Relaxed structures: amorphous SiO2/HfO2 with an oxide layer of 50% Ca and 50% Gd

Each slab has the added oxide between SiO2 below and HfO2 above. Learned potentials melted, quenched and relaxed it. DFT then relaxed only its middle, for up to 12 steps.

A slab (Ca4Gd4Hf24O106Si24), relaxed in r2SCAN:
162
Lattice="10.5 0 0 0 10.5 0 0 0 29" pbc="T T F"
O 8.519 3.264 5.55
O 7.074 5.351 5.479
O 4.987 6.878 5.639
O 9.658 9.838 5.67
O 0.181 1.954 5.818
O 0.359 4.674 5.83
O 10.15 7.222 5.841
O 5.812 2.971 5.917
O 2.232 6.563 5.909
O 7.643 7.976 5.919
O 3.707 4.437 5.953
Si 7.146 3.866 6.147
Si 6.57 6.749 6.129
Si 9.993 3.36 6.241
Si 3.713 6.039 6.301
Si 9.18 8.419 6.346
Si 0.732 6.16 6.41
Si 0.029 0.477 6.47
O 3.584 1.677 6.562
Si 4.358 3.107 6.651
O 1.559 10.446 6.678
Si 2.772 0.63 7.52
O 6.54 6.491 7.717
O 7.267 3.893 7.772
O 9.779 0.637 7.914
O 9.819 3.483 7.853
O 3.912 6.239 7.905
O 0.684 6.24 8.04
O 9.44 8.628 7.965
O 3.672 9.899 8.122
O 4.418 3.445 8.221
O 2.139 1.494 8.748
Si 8.556 4.02 8.727
Si 5.299 6.483 8.729
O 8.817 5.601 9.05
Si 9.726 9.904 8.991
O 5.176 7.981 9.329
Si 10.366 6.043 9.434
Si 3.926 8.998 9.457
Si 4.582 3.813 9.775
O 2.581 8.188 9.832
O 5.257 5.321 9.864
O 0.522 9.819 9.947
O 8.391 9.979 9.882
Si 2.154 2.28 10.189
O 8.577 3.233 10.152
O 2.976 3.68 10.19
O 0.259 4.782 10.399
O 0.157 7.314 10.384
O 5.499 2.805 10.589
O 0.597 2.331 10.728
Si 1.234 8.504 10.685
O 4.337 9.951 10.7
Si 9.995 3.488 11.001
O 2.764 1.483 11.475
Si 8.299 10.146 11.489
O 6.694 10.355 11.795
O 8.885 1.075 11.922
Gd 6.898 2.261 12.125
Si 5.155 9.937 12.07
O 1.554 8.939 12.184
O 8.997 8.992 12.312
O 9.462 3.615 12.508
Ca 0.52 0.403 12.677
O 5.102 8.493 12.794
Si 3.451 1.84 12.921
O 4.704 0.744 12.964
O 4.105 3.337 13.05
O 6.544 4.156 13.503
O 4.748 6.078 13.748
Si 4.999 4.433 13.948
O 2.301 1.473 13.979
Si 5.361 7.548 14.136
O 0.714 6.886 14.213
Gd 9.239 8.022 14.223
O 7.49 1.963 14.317
Hf 8.628 3.737 14.281
Ca 2.342 8.497 14.388
O 8.785 5.615 14.647
O 6.865 7.512 14.755
O 0.445 9.697 14.987
O 4.638 8.441 15.303
O 9.71 2.528 15.429
O 4.478 4.141 15.451
O 8.085 9.61 15.641
Si 0.74 6.501 15.778
Hf 8.165 1.091 16
Gd 1.228 1.526 16.005
O 0.72 4.953 16.173
O 9.904 7.373 16.422
Gd 7.734 6.077 16.51
O 1.88 7.442 16.476
Hf 6.322 9.008 16.494
O 6.104 0.492 16.564
O 6.807 4.231 16.919
O 9.985 0.548 17.098
Hf 0.354 9.113 17.085
Hf 4.86 4.518 17.327
O 2.103 10.248 17.281
O 5.393 6.468 17.441
O 1.767 2.683 17.678
O 7.802 1.789 17.831
O 7.522 7.753 17.921
O 9.299 5.451 18.046
Hf 0.631 4.326 18.068
O 2.742 4.959 18.143
O 5.808 9.367 18.419
O 5.157 2.86 18.471
Hf 6 0.918 18.617
O 9.495 9.133 18.653
O 9.929 2.914 18.882
O 1.264 8.25 18.874
Ca 7.851 3.836 18.953
Hf 9.481 0.943 19.051
Hf 2.565 6.685 19.188
Hf 9.264 7.173 19.165
Hf 5.785 7.402 19.222
Hf 2.528 9.867 19.172
O 3.819 8.273 19.297
Ca 3.128 2.823 19.471
O 4.091 0.622 19.644
O 0.715 5.783 19.69
O 0.851 0.435 19.769
O 7.622 0.531 19.822
O 4.399 5.852 19.799
O 7.563 6.144 19.805
O 2.445 1.891 21.381
O 5.95 1.888 21.381
O 9.448 1.891 21.384
O 2.445 7.142 21.383
O 5.95 7.138 21.378
O 9.451 7.139 21.378
O 2.449 4.612 21.577
O 5.948 4.611 21.571
O 9.449 4.611 21.58
O 2.447 9.864 21.58
O 5.949 9.86 21.574
O 9.447 9.862 21.575
Hf 0.696 0.478 21.866
Hf 4.199 0.476 21.863
Hf 7.699 0.478 21.865
Hf 0.699 5.728 21.866
Hf 4.199 5.726 21.862
Hf 7.699 5.725 21.861
Hf 2.448 3.14 22.966
Hf 5.948 3.14 22.964
Hf 9.448 3.14 22.97
Hf 2.447 8.39 22.968
Hf 5.949 8.388 22.964
Hf 9.447 8.389 22.964
O 0.698 1.845 23.341
O 4.198 1.843 23.335
O 7.699 1.845 23.34
O 0.696 7.095 23.341
O 4.2 7.093 23.336
O 7.699 7.094 23.334
O 0.699 4.288 23.394
O 4.199 4.285 23.389
O 7.694 4.288 23.391
O 0.695 9.538 23.392
O 4.199 9.535 23.39
O 7.697 9.536 23.391

A slab (Ca4Gd4Hf24O106Si24), relaxed in r2SCAN:
162
Lattice="10.5 0 0 0 10.5 0 0 0 29" pbc="T T F"
O 1.726 0.815 5.278
O 8.563 4.352 5.332
O 8.873 7.211 5.411
O 9.904 9.843 5.399
O 4.494 1.259 5.477
O 7.326 1.817 5.602
O 9.898 2.016 5.636
O 2.766 3.223 5.659
Si 0.227 0.651 5.94
O 5.592 3.574 5.883
O 6.58 5.995 5.94
Si 2.967 1.622 5.97
Si 8.563 2.838 6.017
Si 8.208 5.837 5.988
Si 5.797 2.002 6.145
O 1.761 5.754 6.164
Si 9.53 8.482 6.227
Si 2.728 4.519 6.613
Si 5.654 4.928 6.749
O 0.451 7.987 6.781
O 4.114 5.325 6.874
Si 1.43 6.865 7.315
O 8.553 8.902 7.44
O 0.432 0.506 7.556
O 2.876 1.287 7.564
O 8.455 3.114 7.631
O 8.64 5.703 7.558
O 5.712 1.647 7.716
O 2.737 7.598 7.945
O 2.188 3.916 8.028
O 6.353 4.644 8.195
Si 7.969 4.474 8.405
Si 1.719 0.686 8.539
O 0.811 6.047 8.567
Si 8.082 9.222 8.938
O 6.681 10.021 8.858
Si 6.022 0.972 9.124
Si 1.893 4.977 9.24
O 2.28 9.856 9.181
O 7.675 7.713 9.495
Si 2.49 8.298 9.479
O 1.244 1.645 9.71
O 3.311 5.573 9.787
O 8.496 4.505 9.905
O 7.037 1.919 10.002
O 4.7 0.806 10.054
O 8.929 9.858 10.187
O 3.898 8.091 10.303
O 1.239 4.158 10.434
O 1.405 7.874 10.613
O 5.7 6.416 10.826
Si 1.556 2.653 10.909
Si 4.069 6.525 10.882
Si 7.04 7.289 10.921
O 3.14 2.562 11.303
Si 4.255 1.41 11.498
Si 8.628 4.732 11.514
Si 7.091 2.113 11.616
O 8.076 6.303 11.72
Si 8.322 9.786 11.732
O 7.048 8.733 11.752
O 0.624 2.318 12.142
O 7.747 3.491 12.117
Ca 10.389 7.069 12.144
O 7.927 0.815 12.212
O 5.576 2.08 12.178
O 10.035 4.866 12.201
O 3.466 6.445 12.343
O 3.684 0.27 12.496
Ca 2.878 8.544 12.607
O 9.436 9.327 12.793
Gd 0.001 0.955 13.583
Ca 0.794 4.081 14.004
O 1.437 9.812 13.956
Hf 3.094 0.508 14.439
O 10.322 6.511 14.458
O 1.797 1.933 14.601
O 9.603 2.66 14.709
Ca 9.732 8.684 15.046
O 4.803 1.405 15.092
O 3.87 9.27 15.27
Si 8.595 2.81 15.918
O 7.692 4.178 15.91
Gd 5.878 10.106 15.924
Gd 5.478 3.336 15.971
Si 0.296 6.334 16.025
O 7.695 8.675 16.032
O 7.634 1.47 16.1
O 4.071 4.918 16.135
O 1.257 5.026 16.088
O 0.86 7.837 16.351
O 9.561 6.166 17.135
Gd 2.789 8.493 17.278
O 9.266 2.919 17.461
Hf 2.793 4.643 17.557
O 4.133 2.813 17.724
O 4.213 10.402 17.66
O 1.549 10.272 17.822
O 1.604 2.934 17.901
O 6.945 6.535 17.924
O 9.24 10.113 17.867
O 6.738 3.113 17.997
Hf 8.079 4.841 17.997
Hf 8.007 8.392 17.995
O 6.736 10.093 17.987
O 2.131 6.462 18.131
Hf 2.834 1.312 18.331
Hf 8.064 1.256 18.27
O 4.438 8.154 18.951
O 4.357 4.947 19.099
O 9.626 8.05 19.178
O 9.578 4.802 19.32
Hf 0.217 9.985 19.321
Hf 0.236 3.098 19.378
Hf 5.353 3.106 19.43
Hf 0.532 6.545 19.363
Hf 5.552 6.549 19.424
Hf 5.314 10.013 19.411
O 9.562 1.401 19.581
O 4.238 1.306 19.796
O 6.771 1.3 19.85
O 6.828 8.346 19.84
O 1.537 1.273 19.896
O 1.532 4.71 19.885
O 6.834 4.802 19.854
O 1.508 8.362 19.852
O 0.388 3.048 21.486
O 5.638 3.048 21.492
O 0.386 6.55 21.487
O 5.636 6.551 21.492
O 0.386 10.048 21.487
O 5.635 10.049 21.493
O 2.917 3.049 21.686
O 8.165 3.05 21.689
O 2.915 6.549 21.686
O 8.163 6.552 21.69
O 2.914 10.05 21.686
O 8.163 10.05 21.69
Hf 1.803 1.3 21.97
Hf 7.052 1.3 21.978
Hf 1.804 4.798 21.971
Hf 7.053 4.8 21.976
Hf 1.802 8.299 21.971
Hf 7.05 8.301 21.979
Hf 4.389 3.048 23.076
Hf 9.641 3.049 23.074
Hf 4.386 6.548 23.076
Hf 9.639 6.55 23.073
Hf 4.386 10.049 23.077
Hf 9.639 10.049 23.074
O 0.434 1.3 23.442
O 5.683 1.299 23.449
O 0.435 4.797 23.441
O 5.683 4.799 23.446
O 0.434 8.3 23.444
O 3.241 1.3 23.499
O 8.494 1.3 23.502
O 3.243 4.799 23.5
O 8.495 4.802 23.501
O 3.241 8.299 23.498
O 5.682 8.299 23.451
O 8.494 8.301 23.503

A slab (Ca4Gd4Hf24O106Si24), relaxed in r2SCAN:
162
Lattice="10.5 0 0 0 10.5 0 0 0 29" pbc="T T F"
O 9.453 1.031 5.315
O 2.692 1.472 5.328
O 0.976 9.902 5.307
O 9.105 8.671 5.514
O 3.424 9.337 5.5
O 3.265 4.152 5.55
O 4.354 6.725 5.574
O 8.498 3.562 5.697
Si 9.963 10.041 5.827
O 0.69 3.065 5.946
Si 2.359 10.477 5.923
O 5.934 4.643 5.985
O 8.193 6.123 6.041
Si 9.647 2.476 6.11
Si 2.338 2.895 6.078
Si 4.397 5.188 6.188
Si 4.208 8.184 6.321
Si 7.524 4.675 6.425
Si 8.807 7.499 6.647
O 5.645 8.907 6.599
O 9.979 10.101 7.449
O 10.143 7.243 7.51
O 2.252 0.192 7.555
O 2.799 2.696 7.635
O 9.347 2.107 7.673
O 3.351 7.867 7.674
O 7.481 0.161 7.801
O 3.961 5.355 7.757
O 7.769 8.031 7.754
Si 6.704 9.219 7.784
O 7.533 4.379 8.012
Si 9.003 0.622 8.23
Si 2.952 1.328 8.499
Si 3.072 6.487 8.509
O 1.5 6.109 8.642
O 4.458 0.77 8.763
Si 0.178 6.988 9.039
O 5.921 9.101 9.196
Si 7.343 4.16 9.592
O 9.114 0.468 9.766
O 6.13 3.107 9.812
O 9.437 6.356 9.895
Si 4.986 10.209 9.861
O 2.313 1.563 9.99
O 3.712 6.756 9.979
O 6.961 5.662 10.099
O 0.748 8.107 10.134
O 8.517 3.556 10.594
O 3.781 9.397 10.565
Ca 0.443 0.193 10.704
O 5.755 0.647 10.913
Si 8.127 6.498 10.857
Si 5.759 2.24 11.111
Si 3.845 7.861 11.149
O 1.826 3.874 11.248
Si 2.652 2.531 11.326
O 7.693 7.994 11.311
O 4.264 2.707 11.534
Si 0.971 7.898 11.833
O 9.652 1.572 12.036
O 5.196 7.674 12.016
Si 8.567 2.733 12.05
O 2.578 7.75 12.122
O 6.899 2.4 12.313
O 8.237 5.698 12.267
O 0.337 6.564 12.415
O 0.417 9.26 12.442
Si 6.621 8.284 12.532
O 2.124 1.614 12.59
Gd 0.613 4.538 12.895
O 6.567 9.758 13.076
O 9.073 3.611 13.355
Ca 10.273 0.354 13.804
Si 7.689 5.817 13.775
O 7.086 7.359 13.841
Si 2.438 2.032 14.209
Gd 6.08 0.914 14.331
O 2.219 3.676 14.298
O 6.59 4.78 14.378
O 4.037 1.812 14.479
O 8.301 1.464 14.766
O 8.868 5.793 14.916
O 1.401 1.183 15.074
Ca 4.566 3.979 15.198
Gd 8.254 3.708 15.642
Ca 8.461 7.832 15.789
O 9.764 9.689 15.813
O 6.281 2.618 16.081
O 6.699 9.933 16.092
Hf 8.417 0.47 16.383
O 9.631 1.761 17.378
Gd 0.846 9.608 17.509
O 4.77 4.516 17.634
O 9.955 7.649 17.61
O 7.307 4.542 17.746
O 9.98 4.498 17.652
O 2.059 7.717 17.717
O 4.776 0.902 17.796
O 1.991 4.46 17.804
O 7.309 7.796 17.776
O 4.829 7.894 17.797
O 1.866 1.12 17.9
O 7.267 0.941 18.072
Hf 5.926 2.654 18.063
Hf 5.93 9.655 18.105
Hf 0.763 2.818 18.151
Hf 0.712 6.168 18.191
Hf 5.93 6.192 18.244
O 9.599 9.883 18.929
Hf 3.316 0.914 19.29
Hf 3.376 4.446 19.302
Hf 8.635 4.51 19.311
Hf 3.329 7.964 19.293
Hf 8.664 7.993 19.257
Hf 8.722 1.137 19.418
O 4.455 2.726 19.477
O 4.458 9.679 19.53
O 4.496 6.166 19.616
O 9.774 6.204 19.632
O 7.267 2.794 19.733
O 9.864 2.8 19.662
O 1.983 9.644 19.703
O 1.984 2.788 19.803
O 1.974 6.185 19.79
O 7.234 6.177 19.78
O 7.191 9.541 19.764
O 3.141 0.959 21.421
O 8.392 0.958 21.422
O 3.141 4.453 21.419
O 8.39 4.455 21.424
O 3.139 7.958 21.416
O 8.388 7.956 21.421
O 0.613 0.961 21.617
O 5.863 0.954 21.61
O 0.611 4.457 21.615
O 5.862 4.451 21.616
O 0.611 7.958 21.617
O 5.861 7.952 21.613
Hf 1.73 2.709 21.905
Hf 6.98 2.703 21.904
Hf 1.725 6.207 21.9
Hf 6.976 6.203 21.904
Hf 1.727 9.709 21.903
Hf 6.978 9.704 21.903
Hf 4.395 0.952 23.004
Hf 9.643 0.958 23.008
Hf 4.392 4.45 23.005
Hf 9.643 4.455 23.008
Hf 4.389 7.952 23.002
Hf 9.64 7.956 23.007
O 0.292 2.709 23.433
O 3.1 2.707 23.38
O 5.542 2.699 23.429
O 8.349 2.706 23.38
O 0.288 6.205 23.429
O 3.095 6.208 23.372
O 5.536 6.201 23.428
O 8.345 6.209 23.379
O 0.288 9.708 23.428
O 3.097 9.704 23.376
O 5.539 9.703 23.426
O 8.346 9.707 23.379

A slab (Ca4Gd4Hf24O106Si24), relaxed in r2SCAN:
162
Lattice="10.5 0 0 0 10.5 0 0 0 29" pbc="T T F"
O 9.097 1.572 5.275
O 8.231 4.339 5.363
O 7.171 6.848 5.365
O 8.261 9.441 5.42
O 0.413 10.182 5.664
Si 9.341 0.075 5.926
O 5.529 4.785 6.035
Si 7.1 5.345 6.045
O 3.192 10.084 6.016
Si 8.939 3.014 6.066
Si 7.196 8.347 6.052
O 5.653 8.899 6.07
O 5.599 0.946 6.249
O 2.897 3.779 6.488
O 10.487 3.394 6.577
Si 4.717 10.113 6.636
Si 1.708 10.411 6.647
O 1.726 1.472 7.086
O 7.702 2.66 7.09
Si 4.393 4.19 7.093
Si 1.526 3.075 7.151
Si 6.295 1.896 7.387
O 9.164 0.213 7.543
O 7.541 5.536 7.605
O 7.702 8.119 7.582
O 5.116 2.912 7.789
O 1.435 9.415 7.904
O 4.487 10.1 8.245
O 4.138 5.215 8.326
Si 7.386 6.855 8.548
O 6.744 0.899 8.579
O 1.603 3.578 8.685
Si 8.28 0.438 8.864
O 5.848 6.997 9.047
O 3.076 7.544 8.958
Si 4.31 6.512 9.257
Si 1.994 8.734 9.322
O 3.308 1.714 9.455
Si 3.998 0.271 9.635
O 8.961 1.645 9.702
O 8.365 6.535 9.814
Si 2.158 2.726 9.932
O 8.152 9.663 9.862
O 2.842 9.8 10.211
O 0.774 8.33 10.319
O 9.7 4.135 10.355
O 0.879 1.986 10.539
O 5.206 0.415 10.664
Si 9.838 2.525 10.726
O 4.178 5.998 10.776
Si 9.029 5.529 10.943
O 2.753 3.693 11.066
Si 7.811 9.399 11.423
Si 3.864 4.718 11.682
O 10.262 6.382 11.666
O 6.307 8.769 11.71
Si 0.134 7.99 11.815
O 9.146 8.764 12.045
O 8.095 5.068 12.147
Si 5.669 10.285 12.081
O 5.096 3.81 12.161
O 7.315 0.302 12.26
O 9.566 2.292 12.281
O 3.067 5.215 13.011
O 4.51 0.184 13.1
O 0.928 8.433 13.12
Ca 3.728 2.426 13.507
Ca 10.148 4.294 13.509
Gd 6.7 4.292 13.684
O 3.662 7.756 13.692
Gd 9.136 0.907 13.986
Si 3.738 6.245 14.119
Gd 2.754 9.567 14.266
O 5.264 5.779 14.442
O 0.79 0.626 14.495
O 8.409 2.889 14.562
O 5.39 2.818 14.899
O 9.371 5.875 14.864
O 7.93 9.588 14.924
O 1.175 3.589 15.159
Ca 9.627 8.091 15.379
O 3.15 1.422 15.537
O 2.97 5.78 15.488
O 5.193 9.987 15.666
Si 6.815 9.928 16.014
Hf 1.203 1.775 16.099
O 7.257 4.75 16.072
O 6.987 1.05 16.349
Si 8.638 5.638 16.29
Hf 4.935 1.573 16.435
O 2.788 8.833 16.372
Hf 7.975 2.814 16.544
O 9.695 1.582 16.56
Hf 1.466 5.028 16.619
Gd 4.967 5.203 16.681
O 9.555 4.439 17.023
O 0.762 6.815 17.021
O 8.367 6.995 17.033
O 10.297 9.481 16.996
O 5.805 3.148 17.512
O 5.25 7.091 17.503
Hf 4.531 8.876 17.549
O 6.703 9.275 17.484
O 1.617 0.635 17.796
O 1.148 3.34 17.845
Hf 1.326 8.548 17.771
O 3.066 4.919 17.898
O 4.626 0.416 18.152
Hf 9.954 0.437 18.476
O 8.254 2.418 18.553
O 3.051 8.88 18.93
Hf 9.781 3.809 19.045
Ca 7.112 7.163 19.04
O 8.415 10.091 19.186
Hf 6.552 0.107 19.315
O 8.184 4.948 19.29
Hf 6.6 3.705 19.404
Hf 2.343 3.872 19.439
Hf 2.574 0.265 19.522
O 0.633 9.541 19.516
O 3.12 2.145 19.623
O 5.49 5.248 19.743
O 0.114 1.992 19.794
O 0.62 5.082 19.761
O 5.638 8.968 19.796
O 5.877 1.904 19.93
O 1.696 0.189 21.44
O 6.948 0.196 21.447
O 1.699 3.692 21.442
O 6.949 3.686 21.447
O 1.698 7.19 21.445
O 6.948 7.191 21.446
O 4.42 0.192 21.636
O 9.669 0.19 21.636
O 4.421 3.69 21.64
O 9.671 3.692 21.638
O 4.422 7.19 21.641
O 9.669 7.191 21.64
Hf 0.285 1.941 21.922
Hf 5.538 1.941 21.932
Hf 0.286 5.442 21.928
Hf 5.535 5.44 21.93
Hf 0.286 8.941 21.926
Hf 5.535 8.942 21.927
Hf 2.949 0.189 23.026
Hf 8.201 0.19 23.03
Hf 2.949 3.689 23.028
Hf 8.201 3.69 23.031
Hf 2.95 7.189 23.029
Hf 8.2 7.19 23.03
O 1.655 1.942 23.395
O 6.906 1.944 23.41
O 1.655 5.441 23.403
O 6.906 5.442 23.403
O 1.655 8.945 23.401
O 6.905 8.944 23.401
O 4.096 1.938 23.454
O 9.349 1.939 23.451
O 4.096 5.439 23.454
O 9.347 5.441 23.454
O 4.096 8.94 23.451
O 9.347 8.941 23.454

A slab (Ca4Gd4Hf24O106Si24), relaxed in r2SCAN:
162
Lattice="10.5 0 0 0 10.5 0 0 0 29" pbc="T T F"
O 8.393 4.509 5.131
O 8.244 7.063 5.121
O 7.973 9.884 5.206
O 0.347 5.81 5.343
O 7.394 2.097 5.474
O 5.726 4.216 5.606
O 3.001 4.612 5.635
Si 9.213 5.822 5.658
O 9.852 1.128 5.81
Si 7.237 3.66 5.91
Si 8.248 0.815 5.982
Si 8.273 8.459 5.963
O 0.649 3.451 6.053
Si 1.443 4.853 6.146
O 4.195 2.248 6.243
Si 4.308 3.884 6.33
O 9.821 8.393 6.399
Si 0.405 1.994 6.69
O 1.873 1.411 6.941
O 1.326 9.439 7.21
Si 3.43 1.327 7.33
O 9.158 5.789 7.285
O 7.431 8.527 7.378
O 3.8 10.243 7.435
O 7.784 0.582 7.536
O 7.485 3.846 7.523
O 1.698 5.361 7.676
Si 0.031 8.687 7.802
O 4.382 4.26 7.934
O 3.086 7.684 7.997
O 10.147 2.132 8.085
Si 2.68 9.255 8.057
Si 8.338 4.94 8.381
Si 7.905 9.722 8.417
Si 1.965 6.646 8.616
O 0.535 7.417 8.673
O 9.495 9.501 8.746
O 3.798 1.893 8.802
Si 4.528 3.29 9.26
O 9.425 4.274 9.376
O 7.355 5.794 9.355
Si 9.827 2.705 9.54
O 6.071 2.885 9.532
O 2.732 9.545 9.66
O 7.06 9.517 9.739
O 2.294 6.037 10.02
O 8.51 1.972 10.143
Ca 5.007 8.729 10.176
O 0.562 2.534 10.529
O 4.036 3.998 10.643
Si 7.101 2.523 10.714
Si 7.134 5.584 10.959
O 5.588 6.002 11.262
O 7.403 4.01 11.439
Si 1.682 6.12 11.537
O 6.522 1.474 11.721
O 0.71 7.353 11.684
O 8.203 6.392 11.837
Gd 9.131 8.482 11.843
Ca 2.53 10.492 11.843
Si 4.356 5.05 11.877
Si 1.053 2.992 12.046
O 0.955 4.69 11.97
O 4.792 9.978 11.983
O 3.156 6.068 12.248
O 2.328 2.141 12.382
Si 6.163 0.108 12.563
O 7.417 9.595 12.595
O 0.221 9.938 12.971
O 10.344 2.807 13.119
Gd 9.096 4.628 13.241
O 4.792 4.335 13.254
O 9.848 7.655 13.888
O 5.928 0.824 14.051
Si 0.527 8.812 14.107
O 2.096 8.517 14.228
O 7.941 2.988 14.291
Ca 10.059 1.099 14.618
Si 7.086 1.71 14.838
Si 4.49 4.686 14.858
O 3.359 5.828 14.985
O 8.925 5.446 15.225
O 8.072 0.579 15.397
O 5.916 5.361 15.418
O 10.474 9.265 15.608
O 3.979 3.39 15.676
Hf 2.865 7.511 15.823
O 4.751 8.143 15.814
Hf 9.407 7.267 15.889
O 6.341 2.41 16.096
Ca 6.298 9.779 16.22
O 0.893 6.592 16.274
O 7.537 7.854 16.253
Gd 7.648 4.17 16.518
O 0.252 1.179 16.798
Hf 5.791 6.747 16.995
Hf 4.739 2.579 17.378
O 1.971 8.567 17.634
O 2.923 1.716 17.711
Gd 0.978 3.093 17.714
O 3.806 6.743 17.685
Hf 0.226 9.91 17.655
O 9.612 4.327 17.779
O 5.34 4.537 17.773
O 9.775 7.933 17.896
O 5.897 0.946 18.076
O 7.536 6.084 18.103
O 5.966 8.443 18.243
O 2.139 4.901 18.287
Hf 1.087 6.675 18.295
O 8.733 10.211 18.388
O 7.713 3.033 19.048
Hf 7.859 8.296 18.994
Hf 7.429 1.022 19.221
Hf 3.955 5.023 19.175
Hf 3.945 8.202 19.242
O 4.293 2.939 19.418
Hf 8.64 4.919 19.395
O 0.976 10.499 19.441
O 3.751 10.093 19.525
Hf 2.867 1.327 19.655
O 5.187 6.535 19.735
O 1.253 2.65 19.839
O 10.33 6.088 19.754
O 2.318 7.074 19.936
O 7.029 9.729 20.265
O 7.73 7.116 20.648
O 9.881 8.442 20.869
O 9.365 4.152 21.116
O 4.279 4.726 21.205
O 6.91 1.345 21.314
O 9.617 1.449 21.343
O 6.807 4.792 21.324
O 4.346 8.196 21.329
Hf 0.204 10.256 21.279
O 4.296 1.347 21.365
O 1.525 4.819 21.548
Hf 0.855 6.815 21.531
Hf 5.787 3.073 21.701
Hf 5.893 6.606 21.731
Hf 0.454 3.017 21.808
O 1.597 1.16 21.873
Hf 5.693 10.286 22.044
O 1.619 8.764 22.078
Hf 8.468 8.028 22.402
O 6.492 8.554 22.533
Hf 8.379 4.72 22.726
O 9.771 6.452 22.738
O 9.207 9.927 22.841
Hf 8.247 1.406 22.879
Hf 3.073 4.822 22.851
Hf 3.172 1.542 23.012
Hf 3.313 8.169 22.988
O 4.42 3.143 23.241
O 7.14 3.159 23.209
O 4.498 6.434 23.25
O 7.341 6.394 23.228
O 2.043 6.577 23.292
O 9.616 3.076 23.361
O 1.942 3.152 23.413
O 3.874 10.123 23.436
O 6.63 0.463 23.619

A slab (Ca4Gd4Hf24O106Si24), relaxed in r2SCAN:
162
Lattice="10.5 0 0 0 10.5 0 0 0 29" pbc="T T F"
O 4.413 2.258 5.348
O 3.94 5.146 5.399
O 2.058 3.404 5.537
O 4.41 7.723 5.653
O 5.436 10.142 5.74
O 2.868 0.084 5.809
O 1.858 6.798 5.808
Si 3.628 3.621 5.882
O 9.622 7.086 5.856
O 0.536 1.276 6.046
O 7.02 7.79 6.014
Si 4.308 0.776 6.097
Si 3.434 6.524 6.134
O 0.703 9.109 6.227
Si 5.616 8.594 6.303
O 10.113 3.799 6.378
Si 0.883 2.815 6.466
O 7.891 5.193 6.487
Si 0.564 7.515 6.484
Si 1.424 10.497 6.546
Si 8.194 6.815 6.608
O 8.135 2.381 7.199
Si 8.693 3.921 7.151
O 3.928 3.719 7.471
O 4.317 1.161 7.689
O 3.536 6.479 7.744
O 5.439 8.671 7.92
O 1.507 2.741 7.983
O 0.491 7.145 8.081
O 1.609 0.13 8.168
O 6.822 0.281 8.217
O 8.406 7.182 8.188
Si 4.563 2.6 8.426
Si 7.302 1.797 8.483
O 6.127 2.892 8.524
O 8.848 4.271 8.712
Si 1.221 1.483 8.97
Si 9.74 7.282 9.127
Si 6.03 9.64 9.071
O 10.127 1.468 9.239
Si 3.569 6.25 9.364
O 3.907 2.775 9.88
O 4.748 5.239 9.856
O 7.145 8.802 9.884
O 7.848 1.828 10.028
O 9.934 8.622 9.988
Si 8.386 5.072 10.087
O 3.58 7.716 10.091
O 2.449 5.295 10.169
O 9.744 6.057 10.201
O 4.898 9.988 10.172
O 1.845 1.171 10.441
O 7.245 6.215 10.463
Si 9.311 1.494 10.635
Si 3.681 4.182 10.757
Si 7.043 7.708 11.065
Si 4.275 8.774 11.111
O 8.378 4.015 11.242
O 9.071 0.113 11.436
Si 9.585 9.073 11.509
O 10.349 2.305 11.694
O 2.254 3.404 11.655
Si 1.505 1.979 11.79
O 5.603 7.943 11.792
Ca 0.218 4.758 11.897
O 8.289 8.156 12.051
O 4.546 4.135 12.196
O 3.488 9.316 12.365
O 0.202 8.95 12.613
Ca 6.832 3.675 12.838
O 1.873 1.454 13.261
O 1.528 4.888 13.612
O 8.976 4.566 13.706
Gd 3.308 3.38 13.854
Gd 1.881 9.647 13.94
O 7.661 1.931 14.293
Ca 5.011 8.472 14.342
O 2.796 7.653 14.488
Ca 8.584 9.095 14.489
O 6.472 10.151 14.531
O 5.126 2.199 14.597
O 7.335 7.158 14.828
O 10.314 7.202 14.936
Si 6.354 1.192 14.999
Gd 9.47 2.81 14.99
Hf 1.607 6.239 14.977
Hf 8.783 5.927 15.123
O 10.453 10.387 15.218
O 3.61 10.135 15.451
O 3.254 4.969 15.554
O 0.09 4.627 15.97
O 7.805 4.305 16.09
O 6.536 1.119 16.735
O 9.44 1.754 17.023
O 8.395 9.634 17.115
Hf 10.449 10.408 17.14
O 1.709 1.217 17.159
O 1.774 6.511 17.249
O 1.66 9.164 17.16
O 5.322 6.677 17.27
Hf 3.275 10.305 17.285
Hf 3.649 5.382 17.412
O 8.866 6.268 17.406
O 5.124 4.102 17.621
Hf 6.898 5.159 17.599
O 5.38 9.706 17.671
Hf 0.337 5.118 17.815
Si 6.99 10.189 17.814
O 2.221 4.073 18.135
Gd 5.512 2.251 18.545
O 10.366 8.876 18.738
Hf 1.665 2.289 18.822
Hf 8.864 2.298 18.813
O 7.374 3.604 18.79
Hf 8.754 7.727 18.822
Hf 1.688 7.887 18.782
Hf 5.221 7.899 18.864
O 3.434 8.91 18.919
O 10.397 3.569 18.951
O 7.087 8.863 18.996
O 7.262 0.848 19.106
O 3.496 1.308 19.067
O 0.05 1.018 19.279
O 0.101 6.444 19.339
O 3.576 6.4 19.273
O 7.036 6.362 19.301
O 1.815 2.245 20.91
O 5.316 2.243 20.908
O 8.817 2.243 20.908
O 1.815 7.496 20.918
O 5.315 7.494 20.912
O 8.82 7.492 20.915
O 1.817 4.97 21.11
O 5.316 4.969 21.108
O 8.819 4.967 21.108
O 1.818 10.218 21.107
O 5.318 10.217 21.105
O 8.821 10.216 21.107
Hf 0.069 0.832 21.394
Hf 3.568 0.832 21.393
Hf 7.07 0.83 21.392
Hf 0.068 6.083 21.402
Hf 3.567 6.084 21.401
Hf 7.069 6.081 21.399
Hf 1.817 3.496 22.496
Hf 5.317 3.493 22.494
Hf 8.818 3.493 22.494
Hf 1.818 8.748 22.5
Hf 5.318 8.746 22.496
Hf 8.82 8.746 22.498
O 0.065 2.2 22.867
O 3.57 2.201 22.863
O 7.067 2.201 22.862
O 0.068 4.641 22.924
O 3.566 4.642 22.924
O 7.067 4.642 22.922
O 0.066 7.45 22.876
O 3.573 7.452 22.872
O 7.065 7.453 22.867
O 0.07 9.892 22.923
O 3.567 9.894 22.92
O 7.069 9.894 22.919
